Crystal record: In3Cl2I (P-6m2)

In3Cl2I was modelled from Tl3Cl2I (P-6m2; itself a randomly generated crystal) by replacing Tl by In.

VASP relaxed the cell in PBE, with PBE PAW potentials (Cl, In_d, I), a 450 eV cutoff, Gaussian smearing of 0.02 eV. That geometry also served for the hybrid HSE06@PBE (GPAW). A copy was also relaxed with the machine-learned potential MACE-MPA-0.

Computing times, on virtual CPUs of a shared server
Method | k-points | One run
PBE (VASP) | 7×7×2 | not given
HSE06@PBE (GPAW) | 4×4×1 | 80 s on 2 CPUs
MACE-MPA-0 | n/a | under 1 s on 1 CPU
One run is the wall time to compute the 6-atom cell from scratch, at fixed geometry with those k-points, plus any analysis of its bands, orbitals and charges, which differs between methods.

A machine-learned potential finds that this structure, once disturbed, distorts and gains at least 33 meV per atom. Spin-orbit coupling is left out of the properties listed below, though the crystal holds I. The formation energy's elemental references include the I2 molecule.

{"space_group": "P-6m2 (No. 187)", "abc_angstrom": [4.553, 4.553, 12.223], "angles": [90, 90, 120], "sites": [["Cl", "2h", 0.3333, 0.6667, 0.341], ["I", "1a", 0, 0, 0], ["In", "2i", 0.6667, 0.3333, 0.1874], ["In", "1f", 0.6667, 0.3333, 0.5]]}

Property | Method and value
Band gap (eV) | PBE gives 1.18, HSE06@PBE gives 1.65
Formation energy (eV/atom) | PBE gives −0.720, MACE-MPA-0 gives −0.780
Volume per atom (Å³) | PBE gives 36.58, MACE-MPA-0 gives 37.46
Harmonic-mean electron mass (m_e) | PBE gives 0.214
Harmonic-mean hole mass (m_e) | PBE gives 0.27

In PBE the gap is direct; the valence edge is mainly In s, I p and Cl p; the conduction edge is mainly In p.

At 0 K, MACE-MPA-0 finds it unstable, with imaginary vibration at the zone centre (down to 44i cm⁻¹).